Relaxed surfaces of C (R-3m)

Miller indices refer to the conventional cell with roughly a = 2.5 Å, c = 10.0 Å. A slab's termination, or an adsorbate's site, needn't be the most stable one. Unless it was free, the lattice is the bulk crystal's, which may come from another functional.

A (0001) slab (C10), relaxed in r2SCAN+D4:
10
Lattice="2.4532 0 0 -1.2266 2.1245 0 0 0 26.5643" pbc="T T F"
C 0 0 6.601
C 1.227 0.708 6.6
C 0 0 9.943
C 0 1.416 9.945
C 1.227 0.708 13.283
C 0 1.416 13.281
C 0 0 16.621
C 1.227 0.708 16.62
C 0 0 19.963
C 0 1.416 19.964

A (22-43) slab (C36), relaxed in r2SCAN+D4:
36
Lattice="4.249 0 0 0.7082 6.8822 0 0 0 23.2791" pbc="T T F"
C 2.19 1.419 6.656
C 3.419 1.422 6.665
C 0.641 4.759 7.165
C 3.661 4.759 7.172
C 1.377 1.219 7.76
C 4.238 1.22 7.762
C 1.453 4.563 8.27
C 2.844 4.565 8.271
C 2.102 1 8.97
C 3.513 1 8.971
C 0.73 4.348 9.479
C 3.568 4.348 9.48
C 1.39 0.782 10.18
C 4.226 0.782 10.18
C 1.442 4.131 10.69
C 2.855 4.131 10.69
C 2.098 0.563 11.385
C 3.519 0.564 11.385
C 0.735 3.914 11.894
C 3.563 3.913 11.894
C 1.391 0.347 12.589
C 4.226 0.346 12.589
C 1.442 3.696 13.099
C 2.856 3.696 13.099
C 2.103 0.13 13.8
C 3.514 0.129 13.799
C 0.731 3.477 14.309
C 3.568 3.477 14.309
C 2.087 6.796 15.009
C 4.946 6.795 15.008
C 1.455 3.258 15.519
C 2.844 3.258 15.517
C 2.899 6.601 16.114
C 4.129 6.601 16.107
C 0.642 3.059 16.623
C 3.662 3.055 16.614

A (11-23) slab (C56), relaxed in r2SCAN+D4:
56
Lattice="4.249 0 0 -1.4163 7.2027 0 0 0 29.1655" pbc="T T F"
C 1.508 6.468 6.625
C 2.735 6.463 6.626
C -0.697 6.835 7.683
C 0.689 6.841 7.682
C 0.097 3.255 7.756
C 1.324 3.25 7.762
C -0.006 0.044 8.841
C 2.831 0.048 8.84
C 2.145 3.638 8.814
C 3.528 3.64 8.813
C 0.706 0.463 9.995
C 2.118 0.465 9.995
C 0.006 4.063 9.968
C 1.418 4.063 9.968
C -0.004 0.887 11.147
C 2.828 0.887 11.147
C -0.706 4.487 11.119
C 2.131 4.487 11.12
C 0.703 1.314 12.295
C 2.121 1.313 12.296
C 0.005 4.912 12.272
C 1.42 4.913 12.272
C -0.005 1.743 13.445
C 2.829 1.741 13.446
C -0.703 5.339 13.42
C 2.128 5.339 13.42
C 0.704 2.17 14.596
C 2.119 2.17 14.596
C 0.005 5.767 14.57
C 1.42 5.768 14.57
C -0.004 2.598 15.745
C 2.828 2.599 15.745
C -0.705 6.197 15.72
C 2.13 6.195 15.72
C 0.704 3.024 16.894
C 2.119 3.026 16.893
C 0.004 6.624 16.87
C 1.421 6.624 16.87
C -0.007 3.451 18.046
C 2.831 3.45 18.046
C -0.704 7.051 18.018
C 2.129 7.05 18.018
C 1.423 0.27 19.171
C 2.834 0.272 19.17
C 0.706 3.875 19.197
C 2.119 3.875 19.198
C 0.71 0.687 20.325
C 3.547 0.69 20.324
C -0.02 4.3 20.352
C 2.845 4.298 20.353
C 0.801 4.687 21.403
C 2.028 4.683 21.409
C 1.435 1.097 21.484
C 2.822 1.102 21.482
C 0.617 1.469 22.541
C 3.638 1.474 22.54

A (12-32) slab (C60), relaxed in r2SCAN+D4 with the first 24 atoms held:
60
Lattice="4.4146 0 0 -0.6501 10.08 0 0 0 24.917" pbc="T T F"
C 0.065 1.739 10.476
C -0.26 6.779 10.476
C 0.973 2.792 10.74
C 0.648 7.832 10.74
C 2.791 4.9 11.269
C 2.466 9.939 11.269
C 4.025 0.913 11.533
C 3.7 5.953 11.533
C 1.428 3.021 12.062
C 1.103 8.06 12.062
C 2.337 4.074 12.326
C 2.011 9.114 12.326
C 0.065 1.142 12.855
C -0.26 6.181 12.855
C 0.973 2.195 13.119
C 0.648 7.235 13.119
C 2.791 4.302 13.648
C 2.466 9.342 13.648
C 4.025 0.316 13.913
C 3.7 5.356 13.913
C 1.428 2.423 14.441
C 1.103 7.463 14.441
C 2.337 3.477 14.706
C 2.011 8.517 14.706
C 3.231 1.058 6.635
C 4.002 2.004 6.83
C 3.293 6.563 7.035
C 1.113 9.165 7.3
C 1.619 4.418 7.413
C 2.643 0.133 7.502
C 2.48 5.449 7.533
C -0.38 7.23 8.037
C 0.13 2.405 8.051
C 1.041 3.485 8.316
C 0.584 8.34 8.258
C 3.13 0.448 8.858
C 2.802 5.497 8.964
C 4.047 1.531 9.122
C 3.695 6.531 9.221
C 1.075 8.628 9.637
C 1.432 3.626 9.685
C 2.001 9.695 9.913
C 2.331 4.665 9.961
C 0.069 0.559 15.222
C -0.245 5.595 15.271
C 0.971 1.598 15.502
C 0.683 6.67 15.554
C 2.47 8.773 15.961
C 2.761 3.651 16.067
C 3.353 9.81 16.21
C 3.685 4.727 16.328
C 1.38 1.752 16.906
C 1.205 6.979 16.927
C 2.286 2.806 17.074
C 2.14 8.082 17.154
C -0.162 5.118 17.533
C 3.666 9.86 17.64
C 0.767 0.8 17.767
C 0.624 6.048 17.773
C 2.858 8.749 18.182

A (21-37) slab (C64), relaxed in r2SCAN+D4 with the first 22 atoms held:
64
Lattice="5.0505 0 0 1.7599 9.9464 0 0 0 24.2615" pbc="T T F"
C 1.419 4.82 10.257
C 2.299 9.794 10.257
C 3.604 1.812 10.726
C 4.484 6.785 10.726
C 2.611 2.794 10.96
C 3.491 7.768 10.96
C 5.675 4.759 11.428
C 6.555 9.733 11.428
C 3.802 0.768 11.662
C 4.682 5.742 11.662
C 1.816 2.733 12.131
C 2.696 7.707 12.131
C 0.823 3.716 12.365
C 1.703 8.689 12.365
C 3.008 0.707 12.833
C 3.888 5.681 12.833
C 2.015 1.69 13.067
C 2.895 6.663 13.067
C 5.08 3.655 13.536
C 5.96 8.628 13.536
C 4.086 4.637 13.77
C 4.966 9.61 13.77
C 5.561 8.997 6.619
C 4.709 9.876 6.786
C 4.151 4.376 6.994
C 1.855 6.915 7.214
C 0.714 2.181 7.321
C 4.86 3.173 7.43
C 5.942 7.892 7.387
C 2.079 0.057 7.871
C 3.146 4.815 7.882
C 1.079 1.059 8.113
C 2.118 5.871 8.063
C 5.085 7.895 8.587
C 4.173 2.914 8.705
C 4.078 8.905 8.817
C 3.191 3.87 8.941
C 0.337 0.9 9.327
C 1.263 5.847 9.281
C 5.301 6.841 9.525
C 4.403 1.867 9.575
C 3.296 8.819 10.009
C 2.398 3.834 10.057
C 1.234 1.62 14.244
C 2.091 6.589 14.25
C 5.306 2.614 14.442
C 6.153 7.566 14.479
C 3.288 4.584 14.924
C 4.149 9.542 14.973
C 1.376 0.598 15.226
C 2.291 5.541 15.179
C 4.519 2.592 15.566
C 5.37 7.438 15.673
C 3.541 3.548 15.792
C 4.37 8.452 15.901
C 0.495 0.603 16.434
C 1.514 5.383 16.415
C 4.535 1.64 16.618
C 5.587 6.376 16.56
C 2.834 3.267 17.042
C 3.492 8.583 16.97
C 1.917 4.24 17.163
C 2.63 9.448 17.189
C 3.478 2.01 17.497

A (21-37) slab (C64), relaxed in r2SCAN+D4 with the first 22 atoms held:
64
Lattice="5.0505 0 0 1.7599 9.9464 0 0 0 24.2615" pbc="T T F"
C 1.419 4.82 10.257
C 2.299 9.794 10.257
C 3.604 1.812 10.726
C 4.484 6.785 10.726
C 2.611 2.794 10.96
C 3.491 7.768 10.96
C 5.675 4.759 11.428
C 6.555 9.733 11.428
C 3.802 0.768 11.662
C 4.682 5.742 11.662
C 1.816 2.733 12.131
C 2.696 7.707 12.131
C 0.823 3.716 12.365
C 1.703 8.689 12.365
C 3.008 0.707 12.833
C 3.888 5.681 12.833
C 2.015 1.69 13.067
C 2.895 6.663 13.067
C 5.08 3.655 13.536
C 5.96 8.628 13.536
C 4.086 4.637 13.77
C 4.966 9.61 13.77
C 5.56 8.997 6.616
C 4.708 9.876 6.786
C 4.149 4.376 6.992
C 1.851 6.914 7.216
C 0.712 2.181 7.321
C 4.855 3.172 7.426
C 5.94 7.893 7.386
C 2.078 0.058 7.87
C 3.143 4.813 7.879
C 1.078 1.06 8.112
C 2.117 5.87 8.063
C 5.084 7.895 8.587
C 4.167 2.91 8.701
C 4.078 8.906 8.816
C 3.186 3.866 8.937
C 0.335 0.899 9.326
C 1.263 5.847 9.281
C 5.301 6.841 9.524
C 4.401 1.865 9.573
C 3.296 8.819 10.009
C 2.396 3.833 10.056
C 1.234 1.621 14.243
C 2.094 6.592 14.253
C 5.304 2.613 14.44
C 6.156 7.569 14.482
C 3.29 4.585 14.925
C 4.153 9.546 14.976
C 1.38 0.601 15.23
C 2.299 5.547 15.183
C 4.511 2.586 15.561
C 5.38 7.447 15.68
C 3.534 3.541 15.787
C 4.381 8.461 15.91
C 0.508 0.613 16.443
C 1.526 5.391 16.423
C 4.546 1.649 16.627
C 5.605 6.389 16.568
C 3.507 8.595 16.981
C 2.851 3.28 17.056
C 1.937 4.255 17.177
C 2.645 9.46 17.199
C 3.536 2.059 17.539

A (11-26) slab (C30), relaxed in r2SCAN+D4:
30
Lattice="4.249 0 0 1.4163 4.1813 0 0 0 26.9262" pbc="T T F"
C 1.508 2.626 6.608
C 2.737 2.621 6.605
C 0.694 1.974 7.519
C 3.553 1.97 7.516
C 1.417 1.257 8.515
C 2.829 1.255 8.514
C 0.705 0.535 9.51
C 3.542 0.535 9.51
C 2.829 3.994 10.5
C 4.25 3.994 10.5
C 2.124 3.271 11.486
C 4.956 3.271 11.486
C 2.833 2.543 12.477
C 4.248 2.543 12.477
C 0.706 1.818 13.463
C 2.127 1.818 13.463
C 2.834 1.092 14.449
C 4.249 1.092 14.449
C 0.709 0.364 15.44
C 2.126 0.364 15.44
C 1.42 3.822 16.427
C 4.248 3.822 16.426
C 2.128 3.1 17.416
C 3.54 3.101 17.417
C 1.416 2.378 18.411
C 4.253 2.38 18.412
C 2.139 1.661 19.407
C 3.529 1.665 19.41
C 1.325 1.009 20.318
C 4.345 1.014 20.321

A (11-23) slab (C28), relaxed in r2SCAN+D4:
28
Lattice="3.6703 0 0 0.8198 4.1692 0 0 0 28.0123" pbc="T T F"
C 1.182 2.755 6.568
C 1.412 3.961 6.565
C 0.389 0.667 7.626
C 0.658 2.024 7.626
C 3.525 0.031 8.788
C 4.072 2.814 8.789
C 3.268 0.807 9.948
C 3.54 2.191 9.948
C 2.734 0.185 11.109
C 3.282 2.967 11.109
C 2.477 0.957 12.267
C 2.751 2.348 12.267
C 1.945 0.338 13.426
C 2.493 3.12 13.426
C 1.687 1.112 14.587
C 1.959 2.5 14.587
C 1.155 0.494 15.746
C 1.702 3.272 15.746
C 0.898 1.265 16.903
C 1.171 2.654 16.903
C 0.365 0.644 18.064
C 0.912 3.429 18.065
C 3.778 1.42 19.224
C 4.05 2.806 19.224
C 3.243 0.784 20.387
C 3.794 3.597 20.386
C 3.041 1.659 21.447
C 3.27 2.865 21.445

A (11-20) slab (C28), relaxed in r2SCAN+D4:
28
Lattice="3.6703 0 0 -1.6396 3.9199 0 0 0 28.9656" pbc="T T F"
C 1.6 0.567 6.612
C 0.431 3.353 6.612
C 1.284 1.321 7.733
C 0.747 2.599 7.733
C 1.563 0.652 8.962
C 0.468 3.268 8.962
C 1.289 1.309 10.19
C 0.742 2.611 10.19
C 1.561 0.653 11.417
C 0.47 3.267 11.417
C 1.288 1.306 12.642
C 0.742 2.614 12.642
C 1.561 0.653 13.869
C 0.469 3.267 13.869
C 1.289 1.307 15.096
C 0.741 2.613 15.096
C 1.562 0.654 16.323
C 0.469 3.266 16.323
C 1.29 1.307 17.548
C 0.741 2.613 17.548
C 1.562 0.651 18.775
C 0.469 3.269 18.775
C 1.287 1.308 20.003
C 0.743 2.612 20.003
C 1.567 0.639 21.233
C 0.464 3.281 21.233
C 1.251 1.393 22.354
C 0.78 2.527 22.354

A (21-34) slab (C60), relaxed in r2SCAN+D4 with the first 24 atoms held:
60
Lattice="6.6001 0 0 2.2585 6.9845 0 0 0 24.5044" pbc="T T F"
C 5.037 1.86 10.338
C 6.166 5.352 10.338
C 3.821 2.54 10.593
C 4.951 6.032 10.593
C 0.261 0.408 11.104
C 1.39 3.901 11.104
C 5.645 1.089 11.359
C 6.774 4.581 11.359
C 3.214 2.449 11.869
C 4.343 5.942 11.869
C 1.998 3.13 12.124
C 3.127 6.622 12.124
C 5.037 0.998 12.635
C 6.166 4.49 12.635
C 3.821 1.678 12.89
C 4.951 5.171 12.89
C 1.39 3.039 13.401
C 2.519 6.531 13.401
C 5.645 0.227 13.656
C 6.774 3.719 13.656
C 3.214 1.588 14.166
C 4.343 5.08 14.166
C 1.998 2.268 14.421
C 3.127 5.76 14.421
C 7.876 5.586 6.621
C 6.821 6.199 6.816
C 6.199 2.359 7.017
C 3.251 4.12 7.281
C 1.829 0.797 7.385
C 0.678 1.491 7.495
C 2.059 4.795 7.465
C 5.206 2.631 7.98
C 6.083 6.261 7.996
C 3.927 3.36 8.196
C 4.857 6.964 8.253
C 7.984 4.758 8.776
C 6.842 1.253 8.877
C 6.749 5.459 9.031
C 5.649 1.922 9.127
C 3.253 3.297 9.527
C 4.335 6.809 9.575
C 0.873 0.492 9.841
C 2.016 3.985 9.794
C 6.156 3.638 14.919
C 5.018 0.139 14.968
C 3.774 0.83 15.241
C 4.947 4.301 15.187
C 1.382 2.21 15.633
C 2.561 5.621 15.734
C 6.791 2.876 15.871
C 7.928 6.326 15.988
C 4.39 4.13 16.537
C 3.072 0.784 16.565
C 3.191 4.833 16.697
C 1.813 1.5 16.784
C 6.35 2.626 17.246
C 7.177 6.378 17.154
C 5.194 3.297 17.361
C 6.111 6.971 17.386
C 0.819 1.746 17.764
